Relaxed structures from a DFT study of one impact of a neutral 15 eV Ar atom on bare Mo(110); incident along the normal, aimed at a point 0.1 Å from the highest Mo atom, on a line that passes 0.10 Å from Mo at the top and 1.47 Å from Mo 2.1 Å below the top

They can include metastable forms, forms that only their symmetry keeps from distorting, and reference structures, such as a clean host or a free molecule. Many lattices were held, and may come from another functional. Learned potentials proposed many of the starting structures, and made any amorphous part.

A slab (130 Mo atoms), relaxed in PBEsol with the first 26 atoms held:
130
Lattice="8.5316 -10.7249 0 13.7454 4.0218 0 0 0 22.8" pbc="T T F"
Mo 9.954 -10.055 2
Mo 7.584 -8.714 2
Mo 12.797 -8.714 2
Mo 10.428 -7.373 2
Mo 15.641 -7.373 2
Mo 8.058 -6.033 2
Mo 13.271 -6.033 2
Mo 18.485 -6.033 2
Mo 5.688 -4.692 2
Mo 10.902 -4.692 2
Mo 16.115 -4.692 2
Mo 3.318 -3.352 2
Mo 8.532 -3.352 2
Mo 13.745 -3.352 2
Mo 18.959 -3.352 2
Mo 6.162 -2.011 2
Mo 11.375 -2.011 2
Mo 16.589 -2.011 2
Mo 3.792 -0.67 2
Mo 9.006 -0.67 2
Mo 14.219 -0.67 2
Mo 6.636 0.67 2
Mo 11.849 0.67 2
Mo 9.479 2.011 2
Mo 14.693 2.011 2
Mo 12.323 3.352 2
Mo 11.375 -9.384 4.095
Mo 9.005 -8.043 4.095
Mo 14.219 -8.044 4.095
Mo 6.636 -6.703 4.095
Mo 11.849 -6.703 4.095
Mo 17.063 -6.703 4.095
Mo 4.266 -5.362 4.095
Mo 9.48 -5.362 4.095
Mo 14.693 -5.363 4.095
Mo 19.907 -5.362 4.095
Mo 7.11 -4.022 4.095
Mo 12.323 -4.022 4.095
Mo 17.537 -4.022 4.095
Mo 4.74 -2.681 4.095
Mo 9.954 -2.681 4.095
Mo 15.167 -2.681 4.095
Mo 2.37 -1.341 4.095
Mo 7.584 -1.34 4.095
Mo 12.797 -1.341 4.095
Mo 0 0 4.095
Mo 5.214 0 4.095
Mo 10.427 0 4.095
Mo 15.641 0 4.095
Mo 8.057 1.341 4.095
Mo 13.271 1.34 4.095
Mo 10.901 2.681 4.095
Mo 9.953 -10.055 6.31
Mo 7.583 -8.714 6.31
Mo 12.797 -8.714 6.309
Mo 10.427 -7.373 6.31
Mo 15.641 -7.373 6.31
Mo 8.057 -6.033 6.31
Mo 13.271 -6.033 6.31
Mo 18.485 -6.033 6.31
Mo 5.688 -4.692 6.31
Mo 10.902 -4.692 6.31
Mo 16.115 -4.692 6.31
Mo 3.318 -3.352 6.31
Mo 8.531 -3.351 6.309
Mo 13.745 -3.351 6.309
Mo 18.959 -3.351 6.31
Mo 6.162 -2.011 6.31
Mo 11.375 -2.011 6.31
Mo 16.589 -2.011 6.31
Mo 3.792 -0.67 6.31
Mo 9.005 -0.67 6.31
Mo 14.219 -0.67 6.31
Mo 6.636 0.67 6.31
Mo 11.849 0.67 6.31
Mo 9.479 2.011 6.31
Mo 14.693 2.011 6.31
Mo 12.323 3.352 6.31
Mo 11.375 -9.384 8.529
Mo 9.005 -8.044 8.528
Mo 14.219 -8.044 8.529
Mo 6.635 -6.703 8.529
Mo 11.849 -6.703 8.529
Mo 17.063 -6.703 8.529
Mo 4.266 -5.363 8.529
Mo 9.479 -5.362 8.529
Mo 14.693 -5.362 8.529
Mo 19.907 -5.362 8.529
Mo 7.109 -4.022 8.529
Mo 12.323 -4.022 8.529
Mo 17.537 -4.022 8.529
Mo 4.74 -2.681 8.528
Mo 9.953 -2.681 8.529
Mo 15.167 -2.681 8.529
Mo 2.37 -1.341 8.529
Mo 7.584 -1.341 8.529
Mo 12.797 -1.341 8.529
Mo 0 0 8.529
Mo 5.214 0 8.529
Mo 10.427 0 8.529
Mo 15.641 0 8.529
Mo 8.057 1.341 8.529
Mo 13.271 1.341 8.529
Mo 10.901 2.681 8.529
Mo 9.954 -10.055 10.626
Mo 7.584 -8.714 10.626
Mo 12.797 -8.714 10.626
Mo 10.428 -7.374 10.626
Mo 15.641 -7.374 10.626
Mo 8.058 -6.033 10.626
Mo 13.271 -6.033 10.627
Mo 18.485 -6.032 10.626
Mo 5.688 -4.692 10.626
Mo 10.902 -4.692 10.626
Mo 16.115 -4.692 10.626
Mo 3.318 -3.352 10.626
Mo 8.532 -3.351 10.626
Mo 13.746 -3.352 10.626
Mo 18.959 -3.352 10.626
Mo 6.162 -2.011 10.626
Mo 11.376 -2.011 10.626
Mo 16.589 -2.011 10.626
Mo 3.792 -0.671 10.626
Mo 9.006 -0.67 10.626
Mo 14.219 -0.67 10.626
Mo 6.636 0.67 10.626
Mo 11.849 0.67 10.626
Mo 9.48 2.011 10.626
Mo 14.693 2.011 10.626
Mo 12.323 3.351 10.626

A slab after an impact (130 Mo atoms), relaxed in RPBE with the first 26 atoms held:
130
Lattice="8.5316 -10.7249 0 13.7454 4.0218 0 0 0 22.8" pbc="T T F"
Mo 9.954 -10.055 2
Mo 7.584 -8.714 2
Mo 12.797 -8.714 2
Mo 10.428 -7.373 2
Mo 15.641 -7.373 2
Mo 8.058 -6.033 2
Mo 13.271 -6.033 2
Mo 18.485 -6.033 2
Mo 5.688 -4.692 2
Mo 10.902 -4.692 2
Mo 16.115 -4.692 2
Mo 3.318 -3.352 2
Mo 8.532 -3.352 2
Mo 13.745 -3.352 2
Mo 18.959 -3.352 2
Mo 6.162 -2.011 2
Mo 11.375 -2.011 2
Mo 16.589 -2.011 2
Mo 3.792 -0.67 2
Mo 9.006 -0.67 2
Mo 14.219 -0.67 2
Mo 6.636 0.67 2
Mo 11.849 0.67 2
Mo 9.479 2.011 2
Mo 14.693 2.011 2
Mo 12.323 3.352 2
Mo 11.377 -9.384 4.157
Mo 9.006 -8.043 4.154
Mo 14.22 -8.043 4.153
Mo 6.636 -6.702 4.155
Mo 11.851 -6.703 4.152
Mo 17.063 -6.702 4.154
Mo 4.266 -5.362 4.154
Mo 9.479 -5.362 4.154
Mo 14.693 -5.362 4.154
Mo 19.907 -5.363 4.151
Mo 7.11 -4.022 4.153
Mo 12.323 -4.022 4.153
Mo 17.537 -4.022 4.154
Mo 4.74 -2.682 4.155
Mo 9.953 -2.681 4.153
Mo 15.168 -2.682 4.153
Mo 2.37 -1.341 4.154
Mo 7.584 -1.341 4.154
Mo 12.798 -1.341 4.154
Mo 5.214 0 4.152
Mo 10.427 0 4.154
Mo 15.642 0 4.154
Mo 8.057 1.34 4.154
Mo 13.27 1.341 4.152
Mo 10.9 2.681 4.153
Mo 13.744 4.021 4.156
Mo 9.953 -10.055 6.427
Mo 7.583 -8.713 6.429
Mo 12.797 -8.715 6.431
Mo 10.428 -7.372 6.429
Mo 15.642 -7.373 6.43
Mo 8.058 -6.033 6.432
Mo 13.272 -6.033 6.427
Mo 18.486 -6.033 6.428
Mo 5.688 -4.692 6.43
Mo 10.901 -4.692 6.43
Mo 16.115 -4.691 6.43
Mo 3.318 -3.351 6.432
Mo 8.532 -3.351 6.429
Mo 13.745 -3.352 6.43
Mo 18.959 -3.351 6.43
Mo 6.162 -2.011 6.431
Mo 11.376 -2.011 6.43
Mo 16.589 -2.012 6.429
Mo 3.793 -0.671 6.43
Mo 9.006 -0.671 6.43
Mo 14.22 -0.67 6.43
Mo 6.635 0.67 6.429
Mo 11.848 0.671 6.427
Mo 9.479 2.01 6.43
Mo 14.693 2.01 6.428
Mo 12.323 3.352 6.431
Mo 11.374 -9.385 8.7
Mo 9.004 -8.043 8.704
Mo 14.219 -8.042 8.705
Mo 6.635 -6.701 8.707
Mo 11.849 -6.704 8.706
Mo 17.063 -6.702 8.71
Mo 4.267 -5.364 8.706
Mo 9.478 -5.361 8.706
Mo 14.692 -5.362 8.708
Mo 19.907 -5.363 8.706
Mo 7.109 -4.02 8.706
Mo 12.323 -4.023 8.706
Mo 17.538 -4.02 8.707
Mo 4.74 -2.683 8.707
Mo 9.955 -2.681 8.705
Mo 15.166 -2.681 8.706
Mo 2.37 -1.341 8.703
Mo 7.583 -1.342 8.707
Mo 12.798 -1.34 8.706
Mo 0.001 0 8.699
Mo 5.214 0 8.707
Mo 10.428 -0.001 8.708
Mo 15.643 -0.001 8.705
Mo 8.058 1.339 8.71
Mo 13.272 1.342 8.704
Mo 10.902 2.679 8.705
Mo 7.582 -8.721 10.85
Mo 9.954 -10.055 10.866
Mo 12.795 -8.714 10.86
Mo 10.429 -7.377 10.852
Mo 15.638 -7.376 10.861
Mo 8.058 -6.027 10.861
Mo 13.27 -6.031 10.859
Mo 18.48 -6.036 10.857
Mo 5.688 -4.692 10.859
Mo 10.905 -4.689 10.861
Mo 16.114 -4.689 10.865
Mo 3.318 -3.357 10.861
Mo 8.526 -3.349 10.86
Mo 13.748 -3.348 10.861
Mo 18.958 -3.348 10.865
Mo 6.162 -2.015 10.866
Mo 11.373 -2.015 10.861
Mo 16.594 -2.013 10.859
Mo 3.793 -0.662 10.851
Mo 9.007 -0.674 10.864
Mo 14.216 -0.673 10.862
Mo 6.641 0.673 10.857
Mo 11.851 0.669 10.859
Mo 9.483 2.013 10.862
Mo 14.693 2.014 10.851
Mo 12.326 3.351 10.859
